Relaxed structures: Fm-3m Au(100) on Fm-3m CsF(100)

2 cells of Au(100) on 1 of CsF(100), with [010] along [011]; the film is strained by +2.3% and +2.3% in the plane and −4.4% along its normal. The learned potential PET-MAD placed the film on the substrate, for up to three pairs of terminations. DFT then relaxed up to 6 Å on each side of the interface, with the rest of the substrate held and the rest of the film rigid, and the same atoms of each slab alone.

The slab of Fm-3m CsF(100) alone (7 Cs and 7 F atoms), relaxed in r2SCAN+rVV10:
14
Lattice="4.2077 0 0 0 4.2077 0 0 0 32" pbc="T T F"
Cs 4.205 0.002 7.008
F 2.099 2.104 7.119
F 4.207 0.008 9.952
Cs 2.111 2.112 10.022
Cs 0 0 13.011
F 2.104 2.104 13.011
F 0 0 15.986
Cs 2.104 2.104 15.986
Cs 0 0 18.962
F 2.104 2.104 18.962
F 4.198 0.009 22.035
Cs 2.097 2.108 21.966
F 2.084 2.126 24.873
Cs 4.189 0.021 24.992

The strained slab of Fm-3m Au(100) alone (12 Au atoms), relaxed in r2SCAN+rVV10:
12
Lattice="4.2077 0 0 0 4.2077 0 0 0 23.04" pbc="T T F"
Au 2.086 0.115 6.637
Au 4.188 2.22 6.637
Au 4.189 0.116 8.587
Au 2.083 2.219 8.587
Au 2.084 0.116 10.54
Au 4.187 2.22 10.54
Au 4.187 0.116 12.51
Au 2.084 2.22 12.51
Au 2.083 0.114 14.496
Au 4.186 2.217 14.496
Au 4.188 0.114 16.443
Au 2.084 2.217 16.443
